Relaxed crystal structures

Ba3Hf2O7 (I4/mmm), relaxed in SCAN:
{"group": "I4/mmm", "cell": {"a": 4.163, "c": 21.78}, "sites": [["Ba", "2a", 0, 0, 0], ["Ba", "4e", 0, 0, 0.186], ["Hf", "4e", 0, 0, 0.4033], ["O", "2b", 0, 0, 0.5], ["O", "4e", 0, 0, 0.3082], ["O", "8g", 0, 0.5, 0.0958]]}
